Relaxed structures from a DFT study of CH3CH(C)NCHCNCCH2 adsorbed on Ni(111)

They can include metastable forms and reference structures, such as a clean host or a free molecule. Learned potentials proposed many of the starting structures, and made any amorphous part.

A slab (C7H7N2Ni64, net moment 35.9 μB), relaxed in rev-vdW-DF2 with the first 32 atoms held:
80
Lattice="9.8909 0 0 -4.9455 8.5658 0 0 0 22.5" pbc="T T F"
Ni 0 0 6
Ni 2.473 0 6
Ni 4.946 0 6
Ni 7.418 0 6
Ni -1.236 2.141 6
Ni 1.236 2.141 6
Ni 3.709 2.141 6
Ni 6.182 2.141 6
Ni -2.473 4.283 6
Ni 0 4.283 6
Ni 2.473 4.283 6
Ni 4.946 4.283 6
Ni -3.709 6.424 6
Ni -1.236 6.424 6
Ni 1.236 6.424 6
Ni 3.709 6.424 6
Ni 0 1.428 8.019
Ni 2.473 1.428 8.019
Ni 4.946 1.428 8.019
Ni 7.418 1.428 8.019
Ni -1.236 3.569 8.019
Ni 1.236 3.569 8.019
Ni 3.709 3.569 8.019
Ni 6.182 3.569 8.019
Ni -2.473 5.71 8.019
Ni 0 5.71 8.019
Ni 2.473 5.71 8.019
Ni 4.946 5.71 8.019
Ni -3.709 7.852 8.019
Ni -1.236 7.852 8.019
Ni 1.236 7.852 8.019
Ni 3.709 7.852 8.019
Ni 1.27 0.726 10.006
Ni 3.734 0.723 10.045
Ni 8.653 0.706 10.011
Ni 0.024 2.853 10.034
Ni 4.934 2.856 10.045
Ni 7.412 2.854 10.01
Ni -1.236 4.992 10.025
Ni 1.248 4.993 10.04
Ni 3.711 4.989 10.035
Ni 6.169 4.982 10.041
Ni -2.462 7.136 10.027
Ni 4.951 7.117 9.993
Ni 6.206 0.706 10.053
Ni 2.474 2.841 10.071
Ni 0.027 7.126 10.06
Ni 2.474 7.141 10.05
Ni -1.248 2.197 12.023
Ni 6.189 2.164 11.995
Ni 2.404 4.215 12.047
Ni -2.479 4.297 12.027
Ni -0.035 4.313 12.021
Ni -3.668 6.414 12.013
Ni -1.209 6.42 12.037
Ni 3.764 6.486 12.03
Ni -4.843 8.537 11.95
Ni -2.41 8.535 12.025
Ni 0.023 8.552 12.03
Ni 4.964 4.311 12.14
Ni 7.433 0.055 12.168
Ni 1.168 2.085 12.237
Ni 3.7 2.095 12.161
Ni 1.28 6.398 12.182
C -0.219 1.261 13.211
C 2.603 5.973 13.54
C 3.813 3.878 13.607
N 2.763 4.668 13.982
N 3.058 8.338 13.981
C 3.911 2.518 14.096
C 3.322 7.034 14.191
H 4.9 2.169 14.411
C 9.01 0.747 14.483
H 3.086 2.156 14.726
H 7.576 2.355 14.709
H 4.074 6.759 14.949
H 9.758 0.217 15.105
C 8.353 1.853 15.306
H -0.786 2.603 15.59
H 7.899 1.431 16.215

A slab (C7H7N2Ni64, net moment 36.7 μB), relaxed in rev-vdW-DF2 with the first 32 atoms held:
80
Lattice="9.8909 0 0 -4.9455 8.5658 0 0 0 22.5" pbc="T T F"
Ni 0 0 6
Ni 2.473 0 6
Ni 4.946 0 6
Ni 7.418 0 6
Ni -1.236 2.141 6
Ni 1.236 2.141 6
Ni 3.709 2.141 6
Ni 6.182 2.141 6
Ni -2.473 4.283 6
Ni 0 4.283 6
Ni 2.473 4.283 6
Ni 4.946 4.283 6
Ni -3.709 6.424 6
Ni -1.236 6.424 6
Ni 1.236 6.424 6
Ni 3.709 6.424 6
Ni 0 1.428 8.019
Ni 2.473 1.428 8.019
Ni 4.946 1.428 8.019
Ni 7.418 1.428 8.019
Ni -1.236 3.569 8.019
Ni 1.236 3.569 8.019
Ni 3.709 3.569 8.019
Ni 6.182 3.569 8.019
Ni -2.473 5.71 8.019
Ni 0 5.71 8.019
Ni 2.473 5.71 8.019
Ni 4.946 5.71 8.019
Ni -3.709 7.852 8.019
Ni -1.236 7.852 8.019
Ni 1.236 7.852 8.019
Ni 3.709 7.852 8.019
Ni 6.185 0.702 10.026
Ni 8.668 0.707 10.023
Ni 0.018 2.849 10.033
Ni 2.479 2.847 10.038
Ni 4.946 2.846 10.035
Ni 7.431 2.848 10.019
Ni -1.231 5.002 10.026
Ni 1.251 4.987 10.028
Ni 3.72 4.99 10.044
Ni 6.176 4.97 10.013
Ni 0.021 7.135 10.024
Ni 4.953 7.127 10.01
Ni -2.442 7.17 10.021
Ni 1.259 0.714 10.065
Ni 3.701 0.706 10.077
Ni 2.509 7.12 10.062
Ni -3.592 6.402 11.943
Ni 7.424 0.004 12.018
Ni 6.242 2.118 12.009
Ni 8.653 2.136 12.018
Ni -2.44 4.268 12.01
Ni -0.005 4.299 12.02
Ni -1.185 6.427 12.029
Ni 1.241 6.427 12.028
Ni 0.026 8.527 12.034
Ni 4.947 8.543 12.04
Ni 3.789 2.084 12.06
Ni 1.178 2.19 12.103
Ni 2.45 4.324 12.058
Ni 4.991 4.258 12.101
Ni 3.712 6.439 12.165
Ni 2.443 0.028 12.598
C -3.94 7.588 13.27
C 3.507 3.746 13.523
C 2.335 1.646 13.713
N 3.446 2.433 13.95
N 4.35 5.97 13.921
C 1.062 2.089 14.166
C 4.431 4.659 14.182
H 0.27 1.374 14.389
C 5.322 6.945 14.5
H 1.019 3.032 14.725
H 5.074 4.28 14.987
H -2.906 5.63 14.984
H 4.705 7.707 15.018
C -3.537 6.388 15.473
H -2.883 7.211 15.794
H 5.876 5.956 16.365

A slab (C7H7N2Ni64, net moment 35.5 μB), relaxed in rev-vdW-DF2 with the first 32 atoms held:
80
Lattice="9.8909 0 0 -4.9455 8.5658 0 0 0 22.5" pbc="T T F"
Ni 0 0 6
Ni 2.473 0 6
Ni 4.946 0 6
Ni 7.418 0 6
Ni -1.236 2.141 6
Ni 1.236 2.141 6
Ni 3.709 2.141 6
Ni 6.182 2.141 6
Ni -2.473 4.283 6
Ni 0 4.283 6
Ni 2.473 4.283 6
Ni 4.946 4.283 6
Ni -3.709 6.424 6
Ni -1.236 6.424 6
Ni 1.236 6.424 6
Ni 3.709 6.424 6
Ni 0 1.428 8.019
Ni 2.473 1.428 8.019
Ni 4.946 1.428 8.019
Ni 7.418 1.428 8.019
Ni -1.236 3.569 8.019
Ni 1.236 3.569 8.019
Ni 3.709 3.569 8.019
Ni 6.182 3.569 8.019
Ni -2.473 5.71 8.019
Ni 0 5.71 8.019
Ni 2.473 5.71 8.019
Ni 4.946 5.71 8.019
Ni -3.709 7.852 8.019
Ni -1.236 7.852 8.019
Ni 1.236 7.852 8.019
Ni 3.709 7.852 8.019
Ni 1.252 0.723 10.035
Ni 3.718 0.715 10.039
Ni 8.654 0.705 10.012
Ni 4.946 2.849 10.034
Ni 0.032 2.868 10.004
Ni 7.408 2.858 9.994
Ni -1.229 4.997 10.026
Ni 1.261 5.003 10.046
Ni 3.709 4.974 10.046
Ni 6.168 4.98 10.04
Ni -2.471 7.131 10.026
Ni 4.948 7.12 10.009
Ni 6.191 0.703 10.053
Ni 2.466 2.852 10.07
Ni 0.008 7.157 10.057
Ni 2.484 7.155 10.057
Ni -1.202 2.229 11.945
Ni 3.622 2.102 12.046
Ni 6.268 2.143 12.034
Ni -2.455 4.306 12.012
Ni 0.009 4.339 12.024
Ni -3.689 6.395 12.028
Ni -1.218 6.435 12.038
Ni 1.243 6.437 12.03
Ni 3.739 6.402 11.997
Ni -4.893 8.502 12.028
Ni -2.454 8.506 12.024
Ni 4.986 4.267 12.141
Ni 4.955 0.032 12.183
Ni 1.159 2.097 12.228
Ni 2.43 4.281 12.159
Ni 2.539 8.536 12.182
C -0.243 1.301 13.199
C 5.242 1.385 13.537
C 4.039 3.478 13.604
N 7.521 0.632 13.99
N 4.185 2.171 13.977
C 2.918 4.253 14.091
C 6.514 1.492 14.206
H 3.12 5.284 14.4
C 8.889 0.977 14.483
H 2.191 3.727 14.727
H 9.307 0.04 14.895
H 6.611 2.275 14.969
H -1.206 3.052 15.128
C -0.896 2.077 15.533
H 0.157 2.16 15.837
H 8.397 1.838 16.425

A slab (C7H7N2Ni64, net moment 35.5 μB), relaxed in rev-vdW-DF2 with the first 32 atoms held:
80
Lattice="9.8909 0 0 -4.9455 8.5658 0 0 0 22.5" pbc="T T F"
Ni 0 0 6
Ni 2.473 0 6
Ni 4.946 0 6
Ni 7.418 0 6
Ni -1.236 2.141 6
Ni 1.236 2.141 6
Ni 3.709 2.141 6
Ni 6.182 2.141 6
Ni -2.473 4.283 6
Ni 0 4.283 6
Ni 2.473 4.283 6
Ni 4.946 4.283 6
Ni -3.709 6.424 6
Ni -1.236 6.424 6
Ni 1.236 6.424 6
Ni 3.709 6.424 6
Ni 0 1.428 8.019
Ni 2.473 1.428 8.019
Ni 4.946 1.428 8.019
Ni 7.418 1.428 8.019
Ni -1.236 3.569 8.019
Ni 1.236 3.569 8.019
Ni 3.709 3.569 8.019
Ni 6.182 3.569 8.019
Ni -2.473 5.71 8.019
Ni 0 5.71 8.019
Ni 2.473 5.71 8.019
Ni 4.946 5.71 8.019
Ni -3.709 7.852 8.019
Ni -1.236 7.852 8.019
Ni 1.236 7.852 8.019
Ni 3.709 7.852 8.019
Ni 1.25 0.71 10.03
Ni 3.708 0.727 10.028
Ni 6.184 0.719 10.014
Ni 8.657 0.718 10.014
Ni 0.007 2.816 10.027
Ni 4.944 2.864 10.039
Ni -1.237 4.983 10.016
Ni 1.24 4.981 10.009
Ni -2.464 7.117 10.031
Ni 0.006 7.136 10.014
Ni 2.5 7.14 10.002
Ni 4.961 7.129 10.037
Ni 2.454 2.866 10.102
Ni 7.436 2.85 10.051
Ni 3.686 4.982 10.071
Ni 6.175 5.007 10.065
Ni 4.974 0.038 11.998
Ni 7.397 0 12.001
Ni 3.702 2.168 12.05
Ni 6.162 2.155 12.033
Ni -0.04 4.199 11.996
Ni 7.382 4.261 12.018
Ni -1.174 6.376 12.038
Ni 3.727 6.422 12.024
Ni 1.283 6.465 11.999
Ni -2.384 8.512 12.028
Ni 4.889 8.557 12.008
Ni 4.913 4.3 12.058
Ni 1.253 2.03 12.174
Ni 8.615 2.111 12.181
Ni -3.681 6.485 12.19
Ni 2.372 4.31 12.322
C 0.909 5.16 13.231
C 0.508 0.971 13.651
C -2.968 7.707 13.7
N -1.041 6.354 13.903
C -0.691 1.71 14.043
N 1.126 0.004 14.332
H -0.528 2.706 14.478
C 0.128 5.632 14.472
C -1.99 6.999 14.526
H 8.458 1.123 14.606
H 1.285 7.416 14.878
H -0.248 4.752 15.033
C 0.96 6.508 15.41
H -2.043 7.059 15.624
H 1.853 5.954 15.73
H 0.383 6.793 16.302

A slab (C7H7N2Ni64, net moment 36 μB), relaxed in rev-vdW-DF2 with the first 32 atoms held:
80
Lattice="9.8909 0 0 -4.9455 8.5658 0 0 0 22.5" pbc="T T F"
Ni 0 0 6
Ni 2.473 0 6
Ni 4.946 0 6
Ni 7.418 0 6
Ni -1.236 2.141 6
Ni 1.236 2.141 6
Ni 3.709 2.141 6
Ni 6.182 2.141 6
Ni -2.473 4.283 6
Ni 0 4.283 6
Ni 2.473 4.283 6
Ni 4.946 4.283 6
Ni -3.709 6.424 6
Ni -1.236 6.424 6
Ni 1.236 6.424 6
Ni 3.709 6.424 6
Ni 0 1.428 8.019
Ni 2.473 1.428 8.019
Ni 4.946 1.428 8.019
Ni 7.418 1.428 8.019
Ni -1.236 3.569 8.019
Ni 1.236 3.569 8.019
Ni 3.709 3.569 8.019
Ni 6.182 3.569 8.019
Ni -2.473 5.71 8.019
Ni 0 5.71 8.019
Ni 2.473 5.71 8.019
Ni 4.946 5.71 8.019
Ni -3.709 7.852 8.019
Ni -1.236 7.852 8.019
Ni 1.236 7.852 8.019
Ni 3.709 7.852 8.019
Ni 3.705 0.702 10.019
Ni 6.198 0.705 10.038
Ni 8.678 0.714 10.033
Ni 2.473 2.843 10.042
Ni 4.959 2.835 10.034
Ni 0.026 2.856 10.039
Ni 7.423 2.857 10.019
Ni 1.243 4.995 10.032
Ni 3.719 4.974 10.015
Ni 6.196 4.994 10.024
Ni -2.46 7.134 10.03
Ni 0.016 7.132 10.027
Ni 2.492 7.127 10.006
Ni 4.955 7.14 10.046
Ni 1.216 0.705 10.099
Ni -1.21 4.983 10.053
Ni 7.415 0.018 12.046
Ni 3.745 2.101 12.008
Ni -1.239 2.22 12.039
Ni 2.548 4.232 12.04
Ni -2.448 4.331 12.043
Ni 5.01 4.251 12.003
Ni 3.789 6.338 12.031
Ni -3.659 6.414 12.025
Ni -1.215 6.434 12.035
Ni 1.233 6.491 12.043
Ni -2.477 8.549 12.044
Ni -0.033 8.559 12.015
Ni 6.159 2.165 12.142
Ni 0.02 4.309 12.134
Ni 1.25 2.101 12.157
Ni 4.93 8.532 12.247
C 7.45 1.519 13.227
C 2.339 5.997 13.5
C 1.186 3.911 13.604
N 3.555 8.156 13.615
N 2.172 4.738 14.043
C 3.419 6.804 13.99
C 1.141 2.548 14.087
C 7.889 0.725 14.428
H 0.176 2.175 14.432
H 1.995 2.221 14.697
H 4.039 6.438 14.821
H 1.034 8.32 14.788
H 8.67 1.228 15.029
C 6.762 0.285 15.352
H 6.315 1.177 15.813
H 2.196 8.195 16.149
